Relaxed structures from a DFT study of an O vacancy near the interface of orthorhombic Hf0.5Zr0.5O2(100) on amorphous SiO2

They can include metastable forms and reference structures, such as a clean host or a free molecule. Learned potentials proposed many of the starting structures, and made any amorphous part.

A periodic cell (Hf25O173Si37Zr25, charge +1, net moment 1 μB), relaxed in r2SCAN:
260
Lattice="11.3069 0 0 0.0483 11.343 0 0 0 25.8547" pbc="T T T"
O 9.672 8.011 0.007
O 11.177 10.295 0.026
O 6.722 1.085 0.16
O 2.858 6.024 0.183
O 4.934 7.663 0.222
O 9.296 1.899 0.286
O 0.317 6.785 0.328
O 7.252 8.847 0.263
O 4.872 4.132 0.42
O 2.439 10.932 0.369
Zr 2.426 1.86 0.943
Zr 9.103 4.132 0.942
Hf 1.073 4.972 0.915
Hf 3.553 9.312 1.043
Zr 11.293 8.627 1.172
Zr 4.636 5.862 1.296
Zr 6.829 10.709 1.264
Hf 10.468 0.633 1.427
Hf 5.912 2.791 1.364
Hf 8.231 7.42 1.414
O 8.799 10.751 1.74
O 4.253 1.608 1.782
O 10.908 3.698 1.824
O 6.572 6.244 1.914
O 1.861 8.456 1.881
O 7.689 3.342 2.439
O 2.03 3.44 2.434
O 5.329 10.102 2.41
O 0.939 1.115 2.462
O 8.889 5.628 2.593
O 9.923 7.946 2.561
O 6.489 1.04 2.744
O 3.24 5.609 2.704
O 4.178 7.929 2.653
O 11.05 10.257 2.673
O 0.712 6.127 2.942
O 5.297 4.035 3.028
O 7.495 8.692 2.985
O 3.015 10.738 3.029
O 9.786 1.628 3.113
Zr 4.601 0.525 3.616
Zr 0.264 2.873 3.615
Zr 2.425 7.359 3.6
Zr 7.059 5.129 3.658
Zr 9.28 9.736 3.703
Hf 7.949 1.829 4.02
Hf 3.429 4.083 4.026
Hf 10.323 6.309 4.003
Hf 5.656 8.61 3.966
Hf 1.26 10.912 3.975
O 3.487 2 4.46
O 10.319 4.255 4.518
O 1.24 8.815 4.492
O 8.091 11.118 4.529
O 5.859 6.548 4.598
O 0.509 1.307 5.037
O 5.071 10.35 5.035
O 7.293 3.573 5.074
O 9.582 8.123 5.055
O 1.673 3.581 5.241
O 2.755 5.84 5.154
O 8.459 5.855 5.241
O 3.913 8.109 5.229
O 6.176 1.314 5.336
O 10.721 10.406 5.264
O 4.684 4.277 5.732
O 0.182 6.54 5.719
O 6.953 8.822 5.689
O 2.471 11.094 5.721
O 9.165 2.034 5.767
Zr 2.305 1.819 6.295
Zr 9.087 4.093 6.3
Zr 4.49 6.375 6.258
Zr 0.108 8.659 6.265
Zr 6.856 10.912 6.295
Hf 8.212 7.497 6.549
Hf 10.37 0.643 6.612
Hf 3.659 9.703 6.61
Hf 5.856 2.893 6.673
Hf 1.34 5.149 6.681
O 1.954 8.554 7.125
O 4.135 1.752 7.196
O 10.909 4.033 7.195
O 8.689 10.827 7.165
O 0.825 1.144 7.611
O 9.928 7.957 7.635
O 7.63 3.441 7.746
O 3.132 5.657 7.715
O 5.409 10.244 7.67
O 8.615 5.781 7.84
O 4.323 7.957 7.808
O 11.047 10.229 7.827
O 1.97 3.405 7.946
O 6.531 1.169 7.985
O 7.523 8.547 8.291
O 9.766 1.747 8.428
O 5.234 3.97 8.424
O 0.744 6.28 8.362
O 3.067 10.815 8.377
Zr 2.515 7.448 8.886
Zr 9.223 9.748 8.893
Zr 4.751 0.649 8.985
Zr 0.168 2.888 8.975
Zr 6.936 5.161 9.009
Hf 10.186 6.417 9.182
Hf 1.221 10.841 9.156
Hf 5.72 8.72 9.271
Hf 7.943 1.915 9.368
Hf 3.407 4.047 9.359
O 5.708 6.611 9.599
O 1.212 8.781 9.641
O 10.268 4.359 9.808
O 3.521 1.982 9.993
O 8.269 11.273 9.952
O 0.616 1.221 10.135
O 9.607 8.153 10.22
O 2.721 5.835 10.266
O 5.153 10.464 10.269
O 7.303 3.692 10.447
O 8.416 5.971 10.436
O 10.71 10.385 10.371
O 3.907 8.205 10.498
O 6.183 1.458 10.647
O 1.592 3.56 10.638
O 7.039 8.956 10.91
O 4.679 4.318 11.041
O 11.296 6.546 11.013
O 2.261 10.85 11.127
O 9.174 2.208 11.162
Zr 4.446 6.417 11.445
Zr 2.183 1.563 11.539
Zr 9.053 4.285 11.541
Zr 0.148 8.669 11.45
Hf 10.03 0.421 11.694
Zr 6.75 10.962 11.698
Hf 8.251 7.576 11.84
Hf 1.238 5.29 11.87
Hf 5.901 3.049 12.147
O 6.384 6.417 12.127
O 1.859 8.218 12.256
Hf 3.371 9.524 12.311
O 10.878 4.006 12.53
O 0.284 1.495 12.643
O 8.486 11.108 12.585
O 3.029 5.818 12.848
O 9.9 8.203 12.883
O 3.496 1.003 12.967
O 8.777 5.833 13.018
O 11.004 10.337 12.956
O 5.181 10.397 13.106
O 6.107 1.275 13.166
O 7.447 3.835 13.246
O 4.616 7.783 13.156
O 1.903 3.296 13.283
Si 0.291 2.889 13.442
O 7.289 8.332 13.509
O 4.534 3.437 13.589
Si 6.106 7.28 13.551
Si 4.808 0.511 13.807
O 0.814 5.88 13.784
Si 10.352 9.289 14.031
Si 7.803 5.184 14.17
O 2.699 9.88 14.152
Si 2.294 6.139 14.34
Si 3.165 3.52 14.409
O 6.472 6.063 14.599
O 0.324 8.707 14.813
O 11.042 2.706 14.895
O 9.219 9.61 15.137
O 2.893 4.899 15.195
O 2.571 7.465 15.19
Si 1.889 8.942 15.179
O 4.758 0.672 15.428
O 2.856 2.349 15.485
O 8.67 5 15.51
O 0.366 0.296 15.978
Si 11.062 1.766 16.215
Si 4.096 1.833 16.387
O 5.044 3.16 16.543
O 9.525 7.359 16.451
O 9.507 1.569 16.604
Si 9.226 8.95 16.639
Si 9.409 5.775 16.745
O 1.808 9.562 16.688
O 10.8 5.001 17.051
Si 0.569 10.498 17.149
O 0.543 2.624 17.335
O 7.489 3.079 17.307
O 7.803 9.155 17.436
O 10.475 9.681 17.393
Si 6.034 3.588 17.755
O 3.667 1.395 17.89
Si 8.683 2.167 17.857
Si 11.073 3.806 18.131
O 8.638 5.581 18.134
O 6.097 5.163 18.154
O 0.893 11.318 18.506
O 8.046 0.941 18.679
O 9.719 3.091 18.706
Si 7.081 8.921 18.905
Si 7.333 5.815 19.02
O 5.56 2.75 19.052
O 5.465 9.068 19.185
O 0.648 4.332 19.349
O 7.309 7.387 19.311
Si 4.253 1.849 19.354
O 1.259 6.908 19.696
O 7.796 9.96 19.918
Si 8.442 0.07 19.977
Si 0.315 10.955 19.974
O 4.717 0.536 20.147
O 0.535 9.378 20.105
O 10.07 11.275 20.056
O 3.289 2.663 20.393
O 7.47 5.064 20.437
Si 1.148 5.441 20.377
O 3.077 8.736 20.402
Si 1.544 8.24 20.581
Si 4.684 8.795 20.605
O 2.619 5.105 20.925
O 0.985 0.454 21.132
O 5.073 4.378 21.192
O 7.988 0.89 21.27
Si 3.565 3.916 21.42
O 5.179 7.439 21.351
Si 4.69 0.158 21.726
Si 6.572 4.618 21.701
O 0.173 5.526 21.675
O 5.059 9.93 21.707
O 1.096 7.935 22.115
O 7.199 3.256 22.277
O 3.262 0.425 22.376
Si 7.234 1.66 22.433
Si 1.69 0.663 22.552
O 5.749 1.041 22.567
O 6.484 5.766 22.847
Si 0.45 6.625 22.838
Si 5.454 7.019 22.893
O 3.383 3.683 23.023
O 1.397 2.142 23.148
O 4.076 6.685 23.663
O 10.394 6.795 23.687
O 6.169 8.217 23.747
O 1.222 10.935 23.668
O 8.094 1.405 23.79
O 1.596 6.199 23.887
Si 2.513 2.861 24.116
Si 2.813 6.947 24.671
O 3.314 1.751 24.964
O 2.64 8.48 25.169
Si 5.878 8.684 25.246
Si 7.92 1.919 25.281
Si 10.172 6.463 25.27
Si 1.134 11.12 25.252
O 1.868 3.599 25.471
O 10.663 4.806 25.509
O 7.428 3.421 25.647
O 5.205 10.113 25.629
O 0.593 1.247 25.784
O 8.624 5.92 25.833

A periodic cell (Hf25O173Si37Zr25, charge +2), relaxed in r2SCAN:
260
Lattice="11.3069 0 0 0.0483 11.343 0 0 0 25.8547" pbc="T T T"
O 9.653 8.028 0
O 11.165 10.321 0.015
O 6.715 1.097 0.163
O 2.843 6.044 0.203
O 4.934 7.668 0.207
O 9.287 1.916 0.292
O 0.288 6.792 0.331
O 7.244 8.855 0.268
O 4.872 4.147 0.443
O 2.433 10.946 0.361
Zr 2.43 1.875 0.93
Zr 9.095 4.139 0.94
Hf 1.051 4.974 0.881
Hf 3.549 9.323 1.012
Zr 11.277 8.647 1.148
Zr 4.63 5.887 1.292
Zr 6.828 10.719 1.257
Hf 10.469 0.651 1.418
Hf 5.914 2.798 1.373
Hf 8.226 7.436 1.424
O 8.799 10.762 1.737
O 4.25 1.62 1.791
O 10.902 3.711 1.824
O 1.849 8.476 1.866
O 6.54 6.297 1.993
O 2.031 3.461 2.43
O 5.337 10.117 2.417
O 0.938 1.134 2.462
O 7.688 3.364 2.457
O 8.876 5.64 2.6
O 4.184 7.946 2.63
O 9.923 7.959 2.553
O 6.494 1.054 2.746
O 3.282 5.63 2.743
O 11.054 10.272 2.662
O 0.719 6.13 2.934
O 7.5 8.712 2.994
O 3.014 10.747 3.031
O 9.783 1.638 3.118
O 5.305 4.026 3.058
Zr 4.602 0.529 3.61
Zr 0.261 2.884 3.611
Zr 2.41 7.39 3.552
Zr 7.055 5.138 3.671
Zr 9.283 9.765 3.687
Hf 7.948 1.841 4.022
Hf 3.421 4.067 4.015
Hf 10.331 6.311 3.989
Hf 5.655 8.62 3.963
Hf 1.258 10.928 3.967
O 3.479 1.997 4.468
O 10.314 4.26 4.527
O 1.232 8.823 4.485
O 8.099 11.14 4.532
O 5.905 6.559 4.76
O 0.507 1.319 5.041
O 9.607 8.146 5.039
O 5.075 10.344 5.035
O 7.276 3.588 5.103
O 2.696 5.861 5.154
O 8.471 5.873 5.246
O 3.878 8.124 5.177
O 6.167 1.316 5.338
O 1.666 3.587 5.251
O 10.726 10.419 5.257
O 4.668 4.295 5.733
O 0.158 6.546 5.724
O 6.98 8.851 5.673
O 2.466 11.097 5.725
O 9.159 2.049 5.778
Zr 4.349 6.374 6.199
Zr 2.296 1.823 6.299
Zr 9.063 4.095 6.301
Zr 0.125 8.669 6.255
Zr 6.862 10.917 6.295
Hf 8.269 7.549 6.504
Hf 10.37 0.643 6.608
Hf 3.658 9.707 6.6
Hf 5.844 2.88 6.678
Hf 1.286 5.147 6.695
O 1.97 8.533 7.114
O 4.126 1.78 7.219
O 10.86 4.069 7.231
O 8.697 10.827 7.157
O 0.82 1.142 7.619
O 9.942 7.941 7.625
O 3.087 5.647 7.71
O 5.404 10.246 7.667
O 7.623 3.437 7.781
O 8.435 5.84 7.827
O 4.348 7.927 7.756
O 11.051 10.222 7.822
O 6.519 1.176 7.988
O 1.938 3.403 7.952
O 7.522 8.564 8.247
O 9.767 1.727 8.435
O 5.236 4.067 8.367
O 0.724 6.283 8.377
O 3.064 10.805 8.371
Zr 2.514 7.445 8.882
Zr 9.221 9.738 8.889
Zr 4.751 0.63 8.998
Zr 0.158 2.872 8.997
Zr 6.942 5.081 9.127
Hf 10.162 6.391 9.183
Hf 1.219 10.838 9.159
Hf 3.398 4.039 9.345
Hf 5.733 8.717 9.255
Hf 7.958 1.875 9.384
O 5.749 6.608 9.533
O 1.215 8.78 9.63
O 10.242 4.339 9.809
O 8.24 11.242 9.925
O 3.53 1.988 9.985
O 0.612 1.211 10.154
O 9.604 8.13 10.204
O 2.728 5.818 10.255
O 5.148 10.443 10.276
O 10.706 10.371 10.373
O 7.324 3.641 10.506
O 8.432 5.934 10.471
O 3.919 8.178 10.453
O 1.597 3.554 10.639
O 6.18 1.433 10.656
O 7.049 8.935 10.886
O 4.727 4.316 10.996
O 11.29 6.525 10.999
O 2.275 10.85 11.12
O 9.204 2.177 11.173
Zr 4.45 6.404 11.425
Zr 0.152 8.646 11.444
Zr 2.2 1.556 11.547
Zr 9.077 4.257 11.59
Hf 10.075 0.404 11.72
Zr 6.759 10.936 11.704
Hf 8.259 7.563 11.843
Hf 1.25 5.287 11.872
O 6.386 6.408 12.105
Hf 5.908 3.023 12.175
O 1.876 8.193 12.22
Hf 3.381 9.513 12.303
O 10.902 3.99 12.541
O 8.506 11.079 12.562
O 0.319 1.481 12.667
O 3.052 5.806 12.836
O 9.909 8.188 12.875
O 3.528 1.01 12.957
O 8.777 5.822 13.037
O 11.028 10.309 12.961
O 4.62 7.782 13.12
O 5.186 10.385 13.107
O 6.132 1.255 13.184
O 1.923 3.296 13.287
O 7.456 3.822 13.262
Si 0.319 2.878 13.464
Si 6.104 7.272 13.533
O 7.285 8.327 13.49
O 4.543 3.443 13.584
Si 4.824 0.497 13.816
O 0.838 5.882 13.776
Si 10.368 9.262 14.037
O 2.693 9.875 14.125
Si 7.798 5.177 14.189
Si 2.32 6.137 14.334
Si 3.181 3.517 14.42
O 6.459 6.059 14.583
O 0.343 8.67 14.803
O 11.053 2.701 14.908
O 9.234 9.589 15.135
O 2.912 4.9 15.195
O 2.608 7.468 15.169
Si 1.903 8.933 15.17
O 4.761 0.659 15.432
O 2.868 2.34 15.482
O 8.654 5 15.531
O 0.376 0.288 15.98
Si 11.068 1.755 16.23
Si 4.104 1.824 16.395
O 5.05 3.154 16.538
O 9.533 7.349 16.455
O 9.511 1.556 16.607
Si 9.237 8.939 16.647
O 1.825 9.557 16.672
Si 9.413 5.768 16.761
O 10.8 4.982 17.048
Si 0.585 10.487 17.149
O 0.548 2.611 17.35
O 7.493 3.074 17.297
O 7.816 9.152 17.442
O 10.495 9.667 17.388
Si 6.041 3.586 17.752
O 3.673 1.389 17.893
Si 8.68 2.157 17.857
Si 11.071 3.795 18.139
O 6.11 5.162 18.149
O 8.654 5.579 18.155
O 0.92 11.294 18.509
O 8.03 0.938 18.678
O 9.716 3.079 18.709
Si 7.086 8.922 18.91
O 5.563 2.751 19.049
Si 7.338 5.814 19.028
O 5.469 9.072 19.187
O 7.308 7.386 19.314
Si 4.258 1.85 19.357
O 0.639 4.328 19.357
O 1.239 6.91 19.702
O 7.803 9.959 19.924
Si 8.444 0.072 19.975
Si 0.317 10.954 19.972
O 10.074 11.29 20.029
O 0.52 9.378 20.137
O 4.727 0.541 20.154
O 3.289 2.666 20.388
O 7.472 5.065 20.446
Si 1.137 5.441 20.381
O 3.07 8.733 20.389
Si 1.54 8.238 20.586
Si 4.677 8.794 20.599
O 2.611 5.11 20.924
O 0.986 0.466 21.124
O 5.07 4.387 21.18
O 8.001 0.892 21.273
O 5.166 7.436 21.349
Si 3.563 3.923 21.409
Si 4.692 0.155 21.729
Si 6.566 4.618 21.702
O 0.168 5.52 21.686
O 5.042 9.924 21.709
O 1.115 7.923 22.128
O 7.183 3.252 22.281
O 3.265 0.439 22.379
Si 7.236 1.656 22.431
Si 1.692 0.672 22.54
O 5.76 1.021 22.579
Si 0.445 6.621 22.842
O 6.47 5.761 22.854
Si 5.444 7.017 22.888
O 3.389 3.691 23.016
O 1.398 2.148 23.146
O 4.066 6.688 23.668
O 10.383 6.805 23.686
O 6.166 8.218 23.74
O 1.22 10.946 23.661
O 8.097 1.415 23.793
O 1.577 6.191 23.912
Si 2.517 2.87 24.102
Si 2.803 6.949 24.67
O 3.321 1.769 24.966
O 2.632 8.485 25.166
Si 5.88 8.691 25.234
Si 1.128 11.14 25.239
Si 7.913 1.93 25.279
Si 10.148 6.476 25.263
O 1.866 3.61 25.457
O 10.637 4.813 25.498
O 5.202 10.118 25.625
O 7.418 3.431 25.659
O 0.592 1.266 25.783
O 8.604 5.934 25.849

A periodic cell (Hf25O173Si37Zr25), relaxed in r2SCAN:
260
Lattice="11.3069 0 0 0.0483 11.343 0 0 0 25.8547" pbc="T T T"
O 9.686 7.998 0.008
O 11.191 10.275 0.03
O 6.729 1.074 0.16
O 2.872 6.011 0.172
O 4.941 7.657 0.234
O 9.306 1.886 0.282
O 0.34 6.782 0.319
O 7.261 8.841 0.257
O 4.883 4.124 0.405
O 2.449 10.924 0.375
Zr 9.113 4.125 0.947
Hf 1.089 4.975 0.946
Zr 2.423 1.85 0.954
Hf 3.558 9.308 1.074
Zr 11.306 8.611 1.188
Zr 4.646 5.847 1.302
Zr 6.836 10.699 1.273
Hf 10.47 0.617 1.434
Hf 5.914 2.785 1.364
Hf 8.235 7.408 1.408
O 8.803 10.742 1.736
O 4.256 1.601 1.775
O 10.917 3.685 1.823
O 6.59 6.219 1.886
O 1.871 8.442 1.886
O 7.694 3.327 2.432
O 2.03 3.423 2.439
O 5.327 10.088 2.408
O 0.944 1.097 2.459
O 8.901 5.616 2.582
O 9.923 7.933 2.558
O 6.488 1.028 2.743
O 3.22 5.593 2.677
O 4.175 7.915 2.674
O 11.048 10.242 2.682
O 0.708 6.122 2.934
O 5.296 4.04 3.012
O 7.494 8.681 2.975
O 3.018 10.727 3.021
O 9.791 1.619 3.109
Zr 4.604 0.519 3.622
Zr 0.266 2.861 3.622
Zr 2.434 7.332 3.636
Zr 7.071 5.123 3.659
Zr 9.28 9.709 3.721
Hf 7.954 1.818 4.022
Hf 3.432 4.088 4.032
Hf 10.316 6.305 4.014
Hf 5.66 8.599 3.976
Hf 1.265 10.893 3.982
O 3.494 1.995 4.453
O 10.331 4.244 4.513
O 5.865 6.54 4.544
O 1.254 8.806 4.497
O 8.091 11.105 4.525
O 0.513 1.29 5.032
O 5.068 10.348 5.031
O 7.306 3.562 5.062
O 2.765 5.82 5.138
O 9.578 8.102 5.051
O 1.679 3.564 5.239
O 8.479 5.838 5.222
O 6.183 1.314 5.334
O 3.953 8.084 5.268
O 10.721 10.392 5.269
O 4.687 4.266 5.726
O 0.197 6.53 5.712
O 6.95 8.82 5.691
O 2.483 11.088 5.714
O 9.172 2.023 5.76
Zr 2.317 1.809 6.295
Zr 9.096 4.095 6.304
Zr 4.602 6.356 6.315
Zr 0.084 8.639 6.272
Zr 6.855 10.912 6.296
Hf 10.372 0.64 6.613
Hf 8.13 7.443 6.587
Hf 3.658 9.685 6.61
Hf 5.872 2.911 6.674
Hf 1.37 5.144 6.669
O 1.94 8.559 7.128
O 4.145 1.748 7.187
O 10.935 4.004 7.175
O 8.688 10.835 7.168
O 0.832 1.135 7.604
O 9.908 7.955 7.641
O 7.648 3.423 7.745
O 3.155 5.655 7.712
O 5.41 10.236 7.662
O 8.711 5.736 7.84
O 4.299 7.97 7.848
O 11.048 10.223 7.827
O 1.986 3.4 7.944
O 6.536 1.162 7.982
O 0.754 6.274 8.349
O 7.529 8.553 8.321
O 9.774 1.746 8.428
O 5.236 3.945 8.438
O 3.07 10.818 8.375
Zr 6.924 5.218 8.916
Zr 2.509 7.441 8.884
Zr 9.229 9.75 8.887
Zr 4.754 0.65 8.972
Zr 0.171 2.893 8.963
Hf 10.197 6.432 9.178
Hf 1.225 10.838 9.15
Hf 5.715 8.708 9.273
Hf 7.938 1.934 9.364
Hf 3.414 4.048 9.359
O 5.685 6.611 9.64
O 1.213 8.78 9.648
O 10.294 4.368 9.812
O 3.524 1.976 9.993
O 8.283 11.279 9.968
O 0.631 1.222 10.122
O 9.609 8.167 10.233
O 2.72 5.836 10.269
O 5.159 10.464 10.257
O 7.301 3.7 10.437
O 8.414 5.989 10.412
O 10.717 10.392 10.368
O 3.897 8.213 10.535
O 6.184 1.46 10.638
O 1.597 3.559 10.638
O 7.027 8.954 10.933
O 11.306 6.559 11.017
O 9.182 2.215 11.147
O 4.66 4.311 11.056
O 2.264 10.847 11.128
Zr 2.182 1.565 11.529
Zr 9.039 4.295 11.507
Zr 4.449 6.416 11.453
Zr 0.146 8.678 11.452
Hf 10.01 0.425 11.679
Zr 6.75 10.965 11.687
Hf 8.249 7.575 11.836
Hf 1.231 5.285 11.863
Hf 5.909 3.057 12.121
O 6.387 6.408 12.142
O 1.845 8.234 12.286
Hf 3.368 9.521 12.308
O 10.869 4.009 12.524
O 0.275 1.495 12.63
O 8.479 11.118 12.597
O 3.013 5.822 12.848
O 9.899 8.204 12.889
O 3.485 1.003 12.973
O 8.78 5.832 13.008
O 10.995 10.346 12.956
O 5.178 10.4 13.101
O 6.1 1.281 13.152
O 7.451 3.83 13.246
O 4.618 7.771 13.18
O 1.897 3.292 13.279
Si 0.283 2.89 13.426
O 7.296 8.32 13.526
O 4.538 3.435 13.59
Si 6.112 7.271 13.563
Si 4.806 0.517 13.794
O 0.8 5.874 13.787
Si 10.347 9.298 14.027
Si 7.811 5.178 14.158
O 2.708 9.879 14.168
Si 2.28 6.137 14.337
Si 3.165 3.521 14.397
O 6.484 6.053 14.612
O 0.315 8.727 14.826
O 11.042 2.705 14.885
O 9.215 9.62 15.138
O 2.887 4.897 15.191
O 2.55 7.459 15.2
Si 1.886 8.943 15.18
O 4.764 0.678 15.421
O 2.857 2.355 15.484
O 8.686 4.999 15.501
O 0.369 0.298 15.978
Si 11.068 1.771 16.204
Si 4.1 1.836 16.377
O 5.05 3.162 16.542
O 9.526 7.364 16.454
O 9.513 1.573 16.604
Si 9.226 8.956 16.634
Si 9.412 5.778 16.735
O 1.805 9.56 16.696
O 10.806 5.011 17.054
Si 0.566 10.5 17.148
O 0.547 2.63 17.327
O 7.496 3.082 17.312
O 7.801 9.158 17.435
O 10.469 9.69 17.398
Si 6.037 3.59 17.752
O 3.675 1.399 17.884
Si 8.692 2.17 17.857
Si 11.081 3.811 18.125
O 8.639 5.581 18.125
O 6.098 5.166 18.151
O 0.887 11.327 18.506
O 8.058 0.944 18.681
O 9.728 3.095 18.706
Si 7.083 8.922 18.901
Si 7.337 5.815 19.014
O 5.565 2.754 19.052
O 5.468 9.068 19.186
Si 4.258 1.852 19.349
O 0.659 4.331 19.344
O 7.313 7.387 19.307
O 1.272 6.907 19.692
O 7.797 9.961 19.915
Si 8.445 0.07 19.98
Si 0.319 10.955 19.974
O 4.724 0.539 20.142
O 0.545 9.377 20.09
O 10.072 11.266 20.068
O 3.295 2.663 20.39
O 7.47 5.063 20.431
Si 1.159 5.44 20.375
O 3.084 8.735 20.408
Si 1.549 8.24 20.578
Si 4.691 8.797 20.609
O 2.63 5.102 20.92
O 0.986 0.447 21.139
O 5.078 4.37 21.203
O 7.986 0.887 21.27
Si 3.568 3.911 21.427
O 5.19 7.443 21.353
Si 4.692 0.164 21.723
Si 6.58 4.618 21.701
O 0.183 5.526 21.67
O 5.065 9.936 21.705
O 1.086 7.94 22.107
O 7.214 3.257 22.271
O 3.263 0.429 22.366
Si 7.239 1.661 22.437
Si 1.692 0.66 22.561
O 5.75 1.051 22.563
O 6.497 5.769 22.841
Si 0.458 6.623 22.838
Si 5.462 7.02 22.898
O 3.376 3.676 23.026
O 1.393 2.14 23.149
O 4.087 6.678 23.661
O 10.403 6.782 23.686
O 1.234 10.926 23.673
O 8.096 1.4 23.79
O 6.17 8.219 23.753
O 1.614 6.203 23.87
Si 2.508 2.856 24.129
Si 2.824 6.947 24.675
O 3.309 1.737 24.961
O 2.655 8.477 25.168
Si 7.928 1.909 25.287
Si 10.188 6.453 25.274
Si 5.879 8.68 25.257
Si 1.144 11.105 25.261
O 1.871 3.592 25.483
O 10.681 4.802 25.52
O 7.438 3.413 25.642
O 5.209 10.109 25.634
O 0.595 1.231 25.783
O 8.636 5.909 25.822
